Relaxed structures from a DFT study of the hcp Ru(0001) / 7 F atoms per nm² / hcp Ru(0001) junction

They can include metastable forms and reference structures, such as a clean host or a free molecule. Learned potentials proposed many of the starting structures, and made any amorphous part.

The stack (F4Ru87), relaxed in r2SCAN under constraints:
91
Lattice="8.1131 0 0 -4.0565 7.0261 0 0 0 33" pbc="T T F"
Ru 0 1.561 6.5
Ru 2.704 1.561 6.5
Ru 5.409 1.561 6.5
Ru -1.352 3.903 6.5
Ru 1.352 3.903 6.5
Ru 4.057 3.903 6.5
Ru -2.704 6.245 6.5
Ru 0 6.245 6.5
Ru 2.704 6.245 6.5
Ru 0 0 8.631
Ru 2.704 0 8.631
Ru 5.409 0 8.631
Ru -1.352 2.342 8.631
Ru 1.352 2.342 8.631
Ru 4.057 2.342 8.631
Ru -2.704 4.684 8.631
Ru 0 4.684 8.631
Ru 2.704 4.684 8.631
Ru 0.001 1.554 10.748
Ru 2.703 1.554 10.748
Ru -1.352 3.902 10.748
Ru 4.056 3.902 10.748
Ru 5.409 1.554 10.753
Ru 1.352 3.898 10.763
Ru -2.704 6.245 10.763
Ru -0.003 6.243 10.767
Ru 2.707 6.243 10.767
Ru 0.011 0.004 12.933
Ru 2.694 0.004 12.932
Ru 1.352 2.333 12.9
Ru 4.047 2.322 12.886
Ru 6.77 2.322 12.886
Ru -2.704 4.704 12.882
Ru 0.012 4.685 12.891
Ru 2.692 4.685 12.891
Ru 1.352 7.021 12.913
Ru -1.365 3.878 14.87
Ru 4.07 3.878 14.87
Ru 5.409 1.518 14.956
Ru -0.017 1.57 15.046
Ru 2.721 1.57 15.046
Ru -0.025 6.235 15.045
Ru 2.729 6.235 15.045
Ru 1.352 3.876 15.066
Ru -2.704 6.218 15.077
F -1.418 3.53 16.836
F 4.123 3.531 16.836
Ru 1.352 6.931 17.127
Ru -0.026 0.111 17.176
Ru 2.73 0.111 17.176
Ru 1.352 2.35 17.219
Ru 0.118 4.771 17.295
Ru 2.586 4.771 17.294
F 5.408 1.858 17.545
F -2.704 4.775 18.198
Ru -0.023 1.658 19.421
Ru 2.727 1.658 19.421
Ru 1.352 3.971 19.429
Ru -2.705 6.444 19.41
Ru -0.007 6.376 19.386
Ru 2.711 6.376 19.386
Ru -1.258 3.977 19.506
Ru 3.962 3.977 19.506
Ru 5.409 1.692 19.568
Ru 0.007 0.106 21.545
Ru 2.697 0.106 21.545
Ru 5.409 0.094 21.571
Ru -1.333 2.445 21.567
Ru 1.352 2.435 21.559
Ru 4.037 2.445 21.567
Ru -2.705 4.799 21.561
Ru 0.009 4.791 21.561
Ru 2.695 4.791 21.561
Ru 0 1.665 23.684
Ru 2.704 1.665 23.684
Ru 5.408 1.665 23.684
Ru -1.352 4.007 23.684
Ru 1.352 4.007 23.684
Ru 4.056 4.007 23.684
Ru -2.705 6.349 23.684
Ru 0 6.349 23.684
Ru 2.704 6.349 23.684
Ru 0 0.104 25.815
Ru 2.704 0.104 25.815
Ru 5.408 0.104 25.815
Ru -1.352 2.446 25.815
Ru 1.352 2.446 25.815
Ru 4.056 2.446 25.815
Ru -2.705 4.788 25.815
Ru 0 4.788 25.815
Ru 2.704 4.788 25.815

The stack (F4Ru87), relaxed in r2SCAN under constraints:
91
Lattice="8.1131 0 0 -4.0565 7.0261 0 0 0 33" pbc="T T F"
Ru 0 1.561 6.5
Ru 2.704 1.561 6.5
Ru 5.409 1.561 6.5
Ru -1.352 3.903 6.5
Ru 1.352 3.903 6.5
Ru 4.057 3.903 6.5
Ru -2.704 6.245 6.5
Ru 0 6.245 6.5
Ru 2.704 6.245 6.5
Ru 0 0 8.631
Ru 2.704 0 8.631
Ru 5.409 0 8.631
Ru -1.352 2.342 8.631
Ru 1.352 2.342 8.631
Ru 4.057 2.342 8.631
Ru -2.704 4.684 8.631
Ru 0 4.684 8.631
Ru 2.704 4.684 8.631
Ru -1.352 3.907 10.749
Ru -0.002 1.556 10.759
Ru 2.704 1.56 10.755
Ru 5.41 1.556 10.759
Ru 1.351 3.907 10.753
Ru 4.057 3.907 10.753
Ru -2.704 6.242 10.77
Ru -0.001 6.242 10.77
Ru 2.704 6.238 10.77
Ru 5.411 0.003 12.909
Ru 8.11 0.003 12.909
Ru 1.345 2.338 12.881
Ru 4.063 2.338 12.881
Ru 6.761 2.339 12.876
Ru -2.699 4.693 12.916
Ru -0.006 4.693 12.915
Ru 2.704 4.693 12.91
Ru -1.352 7.023 12.906
Ru 2.704 1.577 14.932
Ru -1.353 3.884 14.944
Ru 1.318 3.896 14.915
Ru 4.09 3.896 14.916
Ru -0.019 1.519 14.996
Ru 5.427 1.519 14.996
Ru -2.702 6.239 15.071
Ru -0.004 6.239 15.071
Ru 2.704 6.222 15.086
F 2.704 2.286 16.934
F -1.353 3.612 17.037
F 1.058 3.763 16.971
F 4.35 3.763 16.971
Ru 1.277 0.793 17.312
Ru 4.13 0.793 17.312
Ru 6.761 0.861 17.264
Ru -1.353 5.732 17.389
Ru 1.374 5.738 17.395
Ru 4.034 5.738 17.395
Ru -0.005 0.255 19.461
Ru 2.704 0.257 19.469
Ru 5.413 0.255 19.461
Ru -1.353 2.621 19.475
Ru 1.336 2.598 19.504
Ru 4.071 2.598 19.504
Ru -2.705 4.925 19.532
Ru -0.001 4.925 19.532
Ru 2.704 4.909 19.528
Ru 1.35 1.05 21.588
Ru 4.058 1.05 21.588
Ru 6.76 1.054 21.575
Ru 0 3.371 21.591
Ru 2.704 3.376 21.605
Ru 5.407 3.371 21.591
Ru -1.353 5.731 21.6
Ru 1.353 5.726 21.603
Ru 4.054 5.726 21.603
Ru -0.001 0.262 23.725
Ru 2.703 0.262 23.725
Ru 5.408 0.262 23.725
Ru -1.353 2.604 23.725
Ru 1.351 2.604 23.725
Ru 4.056 2.604 23.725
Ru -2.705 4.946 23.725
Ru -0.001 4.946 23.725
Ru 2.703 4.946 23.725
Ru 1.351 1.042 25.856
Ru 4.056 1.042 25.856
Ru 6.76 1.042 25.856
Ru -0.001 3.385 25.856
Ru 2.703 3.385 25.856
Ru 5.408 3.385 25.856
Ru -1.353 5.727 25.856
Ru 1.351 5.727 25.856
Ru 4.056 5.727 25.856

The stack (F4Ru86), relaxed in r2SCAN under constraints:
90
Lattice="8.1131 0 0 -4.0565 7.0261 0 0 0 33" pbc="T T F"
Ru 0 1.561 6.5
Ru 2.704 1.561 6.5
Ru 5.409 1.561 6.5
Ru -1.352 3.903 6.5
Ru 1.352 3.903 6.5
Ru 4.057 3.903 6.5
Ru -2.704 6.245 6.5
Ru 0 6.245 6.5
Ru 2.704 6.245 6.5
Ru 0 0 8.631
Ru 2.704 0 8.631
Ru 5.409 0 8.631
Ru -1.352 2.342 8.631
Ru 1.352 2.342 8.631
Ru 4.057 2.342 8.631
Ru -2.704 4.684 8.631
Ru 0 4.684 8.631
Ru 2.704 4.684 8.631
Ru 2.705 1.55 10.74
Ru 0.003 1.564 10.73
Ru 5.405 1.559 10.739
Ru -1.354 3.925 10.781
Ru 1.348 3.915 10.758
Ru 4.062 3.917 10.78
Ru -2.694 6.236 10.769
Ru -0.001 6.236 10.772
Ru 2.705 6.243 10.757
Ru 1.327 2.309 12.786
Ru 4.017 2.346 12.815
Ru 6.763 2.335 12.794
Ru 2.695 4.653 12.83
Ru 0.012 0.021 12.858
Ru 2.702 0.028 12.871
Ru 5.398 0.005 12.86
Ru 0.004 4.636 12.913
Ru 5.406 4.648 12.917
Ru -0.022 1.61 15.006
Ru 5.484 1.572 15.014
F 3.545 2.333 14.98
F 0.015 3.834 14.977
F 5.486 3.911 14.98
F 2.514 4.372 14.971
Ru 0.006 6.437 15.008
Ru 2.746 6.444 15.014
Ru -2.647 6.505 15.006
Ru 5.4 0.031 17.147
Ru 0.019 0.051 17.146
Ru 2.706 0.064 17.127
Ru -2.698 4.68 17.069
Ru 0.007 4.669 17.08
Ru 2.706 4.683 17.147
Ru 1.331 2.342 17.205
Ru -1.343 2.365 17.199
Ru 4.027 2.375 17.172
Ru 1.353 3.945 19.228
Ru 4.07 3.947 19.2
Ru -1.347 3.954 19.21
Ru -2.687 6.259 19.216
Ru 0.004 6.259 19.213
Ru 2.71 6.261 19.231
Ru 0.012 1.594 19.259
Ru 2.711 1.581 19.251
Ru 5.407 1.589 19.253
Ru 0.007 0.022 21.377
Ru 2.711 0.026 21.385
Ru 5.414 0.025 21.379
Ru -1.35 2.377 21.377
Ru 1.361 2.375 21.376
Ru 4.062 2.377 21.373
Ru -2.698 4.711 21.383
Ru 0.005 4.711 21.386
Ru 2.714 4.71 21.382
Ru 0.007 1.592 23.504
Ru 2.712 1.592 23.504
Ru 5.416 1.592 23.504
Ru -1.345 3.934 23.504
Ru 1.359 3.934 23.504
Ru 4.064 3.934 23.504
Ru -2.697 6.276 23.504
Ru 0.007 6.276 23.504
Ru 2.712 6.276 23.504
Ru 0.007 0.03 25.635
Ru 2.712 0.03 25.635
Ru 5.416 0.03 25.635
Ru -1.345 2.372 25.635
Ru 1.359 2.372 25.635
Ru 4.064 2.372 25.635
Ru -2.697 4.715 25.635
Ru 0.007 4.715 25.635
Ru 2.712 4.715 25.635

One of the parted halves (F4Ru42), relaxed in r2SCAN with the first 18 atoms held:
46
Lattice="8.1131 0 0 -4.0565 7.0261 0 0 0 33" pbc="T T F"
Ru 1.041 0.959 23.697
Ru 3.745 0.959 23.697
Ru 6.45 0.959 23.697
Ru -0.311 3.301 23.697
Ru 2.393 3.301 23.697
Ru 5.097 3.301 23.697
Ru -1.663 5.643 23.697
Ru 1.041 5.643 23.697
Ru 3.745 5.643 23.697
Ru 2.393 0.178 25.828
Ru 5.097 0.178 25.828
Ru 7.802 0.178 25.828
Ru 1.041 2.52 25.828
Ru 3.745 2.52 25.828
Ru 6.45 2.52 25.828
Ru -0.311 4.862 25.828
Ru 2.393 4.862 25.828
Ru 5.097 4.862 25.828
F 0.888 5.575 16.05
F 6.437 1.123 16.055
F 3.559 4.056 16.156
F -3.13 6.589 16.223
Ru 5.19 4.776 17.314
Ru 2.483 0.181 17.4
Ru 5.003 0.228 17.359
Ru 3.816 2.448 17.405
Ru 6.488 2.64 17.395
Ru -0.403 4.779 17.393
Ru 6.464 0.939 19.447
Ru -0.258 3.275 19.423
Ru 5.09 3.319 19.434
Ru -1.695 5.645 19.426
Ru 1.065 5.643 19.444
Ru 1.051 0.97 19.483
Ru 3.748 0.955 19.455
Ru 2.392 3.288 19.481
Ru 3.729 5.649 19.478
Ru 2.386 0.181 21.594
Ru 5.096 0.178 21.583
Ru 7.804 0.178 21.566
Ru 1.041 2.519 21.576
Ru 3.737 2.522 21.593
Ru 6.457 2.522 21.562
Ru -0.312 4.857 21.559
Ru 2.392 4.857 21.565
Ru 5.097 4.86 21.558

One of the parted halves (F4Ru51), relaxed in r2SCAN with the first 18 atoms held:
55
Lattice="8.1131 0 0 -4.0565 7.0261 0 0 0 33" pbc="T T F"
Ru 0 1.561 6.5
Ru 2.704 1.561 6.5
Ru 5.409 1.561 6.5
Ru -1.352 3.903 6.5
Ru 1.352 3.903 6.5
Ru 4.057 3.903 6.5
Ru -2.704 6.245 6.5
Ru 0 6.245 6.5
Ru 2.704 6.245 6.5
Ru 0 0 8.631
Ru 2.704 0 8.631
Ru 5.409 0 8.631
Ru -1.352 2.342 8.631
Ru 1.352 2.342 8.631
Ru 4.057 2.342 8.631
Ru -2.704 4.684 8.631
Ru 0 4.684 8.631
Ru 2.704 4.684 8.631
Ru 0.006 1.561 10.738
Ru 1.353 3.898 10.734
Ru 2.708 6.244 10.732
Ru 2.702 1.56 10.766
Ru 5.405 1.567 10.76
Ru -1.355 3.905 10.759
Ru 4.056 3.905 10.771
Ru -2.703 6.246 10.769
Ru -0.003 6.246 10.755
Ru 8.102 0.001 12.9
Ru -1.336 2.333 12.891
Ru 1.348 2.349 12.908
Ru 4.044 2.349 12.906
Ru 0.009 4.689 12.9
Ru 2.696 4.687 12.899
Ru 5.394 4.688 12.91
Ru -1.351 7.025 12.911
Ru 1.363 7.011 12.874
Ru 0.013 1.54 15.001
Ru 2.67 1.567 15.02
Ru 5.421 1.571 14.985
Ru -1.342 3.888 14.996
Ru 1.338 3.909 14.995
Ru 0.005 6.241 15.045
Ru -2.733 6.271 15.011
Ru 2.706 6.261 15
Ru 4.001 3.925 15.052
Ru 4.147 2.338 17.04
Ru 6.598 2.431 17.039
Ru 5.399 4.653 17.032
Ru 5.376 0.094 17.058
Ru -0.148 4.676 17.129
Ru -1.325 6.996 17.127
F 1.558 5.413 18.155
F 0.065 2.908 18.279
F -2.873 6.204 18.346
F 2.848 1.608 18.451

One of the parted halves (FRu45), relaxed in r2SCAN with the first 18 atoms held:
46
Lattice="8.1131 0 0 -4.0565 7.0261 0 0 0 33" pbc="T T F"
Ru 0 1.561 6.5
Ru 2.704 1.561 6.5
Ru 5.409 1.561 6.5
Ru -1.352 3.903 6.5
Ru 1.352 3.903 6.5
Ru 4.057 3.903 6.5
Ru -2.704 6.245 6.5
Ru 0 6.245 6.5
Ru 2.704 6.245 6.5
Ru 0 0 8.631
Ru 2.704 0 8.631
Ru 5.409 0 8.631
Ru -1.352 2.342 8.631
Ru 1.352 2.342 8.631
Ru 4.057 2.342 8.631
Ru -2.704 4.684 8.631
Ru 0 4.684 8.631
Ru 2.704 4.684 8.631
Ru 0.003 1.561 10.763
Ru 2.704 1.561 10.756
Ru 5.405 1.561 10.763
Ru -1.352 3.901 10.761
Ru 1.353 3.9 10.757
Ru 4.055 3.9 10.756
Ru -2.705 6.243 10.761
Ru 0 6.243 10.761
Ru 2.704 6.239 10.765
Ru 2.704 0.003 12.908
Ru -1.353 2.344 12.9
Ru 1.355 2.344 12.928
Ru 4.053 2.345 12.927
Ru 0.003 4.682 12.908
Ru 2.704 4.679 12.926
Ru 5.406 4.682 12.907
Ru -4.054 7.023 12.9
Ru 1.349 7.023 12.9
Ru -0.004 1.559 14.966
Ru 2.705 1.554 14.959
Ru 5.412 1.558 14.966
Ru -1.352 3.928 14.953
Ru 1.346 3.906 14.959
Ru 4.064 3.905 14.959
Ru -2.679 6.23 14.953
Ru -0.026 6.23 14.953
Ru 2.704 6.246 14.967
F 6.752 0.772 16.598

One of the parted halves (F4Ru42), relaxed in r2SCAN with the first 18 atoms held:
46
Lattice="8.1131 0 0 -4.0565 7.0261 0 0 0 33" pbc="T T F"
Ru 1.041 0.959 23.697
Ru 3.745 0.959 23.697
Ru 6.45 0.959 23.697
Ru -0.311 3.301 23.697
Ru 2.393 3.301 23.697
Ru 5.097 3.301 23.697
Ru -1.663 5.643 23.697
Ru 1.041 5.643 23.697
Ru 3.745 5.643 23.697
Ru 2.393 0.178 25.828
Ru 5.097 0.178 25.828
Ru 7.802 0.178 25.828
Ru 1.041 2.52 25.828
Ru 3.745 2.52 25.828
Ru 6.45 2.52 25.828
Ru -0.311 4.862 25.828
Ru 2.393 4.862 25.828
Ru 5.097 4.862 25.828
F -0.449 3.235 16.002
F 1.181 5.692 16.111
F 2.342 1.947 16.162
F -3.222 6.474 16.295
Ru 2.548 0.176 17.316
Ru -0.359 4.874 17.33
Ru 5.119 0.222 17.415
Ru 3.908 2.437 17.404
Ru 6.353 2.531 17.42
Ru 5.127 4.767 17.387
Ru 6.506 0.939 19.4
Ru -0.281 3.299 19.445
Ru -1.675 5.65 19.406
Ru 1.061 5.624 19.449
Ru 1.06 0.953 19.487
Ru 3.737 0.974 19.45
Ru 2.378 3.324 19.476
Ru 5.076 3.297 19.469
Ru 3.745 5.627 19.481
Ru 2.393 0.168 21.573
Ru 5.109 0.173 21.566
Ru 7.8 0.179 21.568
Ru 1.041 2.513 21.563
Ru 3.737 2.523 21.584
Ru 6.455 2.516 21.571
Ru -0.314 4.865 21.566
Ru 2.397 4.864 21.565
Ru 5.094 4.87 21.598

One of the parted halves (F4Ru51), relaxed in r2SCAN with the first 18 atoms held:
55
Lattice="8.1131 0 0 -4.0565 7.0261 0 0 0 33" pbc="T T F"
Ru 0 1.561 6.5
Ru 2.704 1.561 6.5
Ru 5.409 1.561 6.5
Ru -1.352 3.903 6.5
Ru 1.352 3.903 6.5
Ru 4.057 3.903 6.5
Ru -2.704 6.245 6.5
Ru 0 6.245 6.5
Ru 2.704 6.245 6.5
Ru 0 0 8.631
Ru 2.704 0 8.631
Ru 5.409 0 8.631
Ru -1.352 2.342 8.631
Ru 1.352 2.342 8.631
Ru 4.057 2.342 8.631
Ru -2.704 4.684 8.631
Ru 0 4.684 8.631
Ru 2.704 4.684 8.631
Ru 0.005 1.565 10.733
Ru 1.355 3.901 10.737
Ru 2.703 6.239 10.732
Ru 2.702 1.561 10.767
Ru 5.403 1.565 10.757
Ru -1.352 3.909 10.762
Ru 4.056 3.907 10.767
Ru -2.702 6.244 10.771
Ru -0.005 6.244 10.761
Ru 2.694 0.002 12.913
Ru 8.101 0.006 12.887
Ru -1.337 2.331 12.879
Ru 1.344 2.344 12.904
Ru 4.051 2.345 12.895
Ru 0.008 4.679 12.918
Ru 2.7 4.69 12.904
Ru 5.403 4.69 12.915
Ru 1.369 7.018 12.879
Ru -0.009 1.547 15
Ru 2.683 1.583 15.019
Ru 5.397 1.568 14.997
Ru -1.329 3.907 15.021
Ru 1.367 3.897 15.001
Ru 4.026 3.909 15.022
Ru 0.003 6.228 15.015
Ru -2.758 6.273 15.03
Ru 2.71 6.258 15.001
Ru 5.335 0.061 17.032
Ru 6.678 2.36 17.035
Ru 4.144 2.29 17.095
Ru -2.617 4.772 17.062
Ru -0.089 4.758 17.132
Ru -1.392 6.906 17.061
F 0.104 2.959 18.252
F 1.552 5.479 18.279
F 2.719 1.396 18.405
F 4.218 3.961 18.413

One of the parted halves (Ru36), relaxed in r2SCAN with the first 18 atoms held:
36
Lattice="8.1131 0 0 -4.0565 7.0261 0 0 0 33" pbc="T T F"
Ru 1.041 0.959 23.697
Ru 3.745 0.959 23.697
Ru 6.45 0.959 23.697
Ru -0.311 3.301 23.697
Ru 2.393 3.301 23.697
Ru 5.097 3.301 23.697
Ru -1.663 5.643 23.697
Ru 1.041 5.643 23.697
Ru 3.745 5.643 23.697
Ru 2.393 0.178 25.828
Ru 5.097 0.178 25.828
Ru 7.802 0.178 25.828
Ru 1.041 2.52 25.828
Ru 3.745 2.52 25.828
Ru 6.45 2.52 25.828
Ru -0.311 4.862 25.828
Ru 2.393 4.862 25.828
Ru 5.097 4.862 25.828
Ru 1.041 0.956 19.515
Ru 3.745 0.955 19.515
Ru 6.449 0.955 19.515
Ru -0.311 3.298 19.515
Ru 2.393 3.297 19.515
Ru 5.097 3.297 19.514
Ru -1.663 5.64 19.515
Ru 1.041 5.64 19.514
Ru 3.745 5.64 19.514
Ru 2.393 0.174 21.565
Ru 5.097 0.174 21.565
Ru 7.802 0.174 21.565
Ru 1.041 2.516 21.565
Ru 3.745 2.516 21.565
Ru 6.45 2.516 21.565
Ru -0.311 4.858 21.565
Ru 2.393 4.858 21.565
Ru 5.097 4.858 21.565

One of the parted halves (FRu45), relaxed in r2SCAN with the first 18 atoms held:
46
Lattice="8.1131 0 0 -4.0565 7.0261 0 0 0 33" pbc="T T F"
Ru 0 1.561 6.5
Ru 2.704 1.561 6.5
Ru 5.409 1.561 6.5
Ru -1.352 3.903 6.5
Ru 1.352 3.903 6.5
Ru 4.057 3.903 6.5
Ru -2.704 6.245 6.5
Ru 0 6.245 6.5
Ru 2.704 6.245 6.5
Ru 0 0 8.631
Ru 2.704 0 8.631
Ru 5.409 0 8.631
Ru -1.352 2.342 8.631
Ru 1.352 2.342 8.631
Ru 4.057 2.342 8.631
Ru -2.704 4.684 8.631
Ru 0 4.684 8.631
Ru 2.704 4.684 8.631
Ru -0.003 1.561 10.764
Ru 2.708 1.561 10.763
Ru 5.409 1.561 10.756
Ru -1.353 3.9 10.757
Ru 1.352 3.901 10.762
Ru 4.058 3.9 10.757
Ru -2.704 6.24 10.765
Ru -0.001 6.244 10.761
Ru 2.705 6.243 10.761
Ru 5.409 0.003 12.908
Ru 1.352 2.345 12.9
Ru 4.06 2.345 12.927
Ru 6.757 2.345 12.927
Ru -0.003 4.683 12.907
Ru 2.707 4.682 12.908
Ru 5.409 4.679 12.927
Ru -1.35 7.023 12.9
Ru 4.054 7.023 12.9
Ru 0.004 1.559 14.966
Ru 2.701 1.559 14.966
Ru 5.409 1.554 14.959
Ru -1.345 3.905 14.959
Ru 1.352 3.93 14.953
Ru 4.049 3.906 14.959
Ru -2.704 6.246 14.967
Ru 0.025 6.231 14.953
Ru 2.679 6.23 14.953
F 1.348 0.779 16.598

One of the parted halves (F3Ru42), relaxed in r2SCAN with the first 18 atoms held:
45
Lattice="8.1131 0 0 -4.0565 7.0261 0 0 0 33" pbc="T T F"
Ru 1.041 0.959 23.697
Ru 3.745 0.959 23.697
Ru 6.45 0.959 23.697
Ru -0.311 3.301 23.697
Ru 2.393 3.301 23.697
Ru 5.097 3.301 23.697
Ru -1.663 5.643 23.697
Ru 1.041 5.643 23.697
Ru 3.745 5.643 23.697
Ru 2.393 0.178 25.828
Ru 5.097 0.178 25.828
Ru 7.802 0.178 25.828
Ru 1.041 2.52 25.828
Ru 3.745 2.52 25.828
Ru 6.45 2.52 25.828
Ru -0.311 4.862 25.828
Ru 2.393 4.862 25.828
Ru 5.097 4.862 25.828
F 1.067 5.629 16.132
F 2.278 1.939 16.206
F -3.242 6.41 16.187
Ru 2.463 0.13 17.314
Ru 5.097 0.248 17.395
Ru 3.876 2.469 17.382
Ru -0.371 4.826 17.395
Ru 5.214 4.777 17.385
Ru 6.356 2.571 17.455
Ru 6.488 0.929 19.406
Ru 3.734 0.976 19.427
Ru -0.266 3.284 19.408
Ru -1.68 5.642 19.429
Ru 1.056 0.951 19.483
Ru 2.382 3.323 19.48
Ru 5.077 3.312 19.455
Ru 1.063 5.632 19.479
Ru 3.722 5.645 19.478
Ru 2.391 0.177 21.576
Ru 5.1 0.181 21.576
Ru 7.802 0.185 21.565
Ru 1.035 2.515 21.565
Ru 3.734 2.52 21.584
Ru 6.454 2.518 21.574
Ru -0.311 4.858 21.577
Ru 2.398 4.858 21.567
Ru 5.091 4.87 21.584
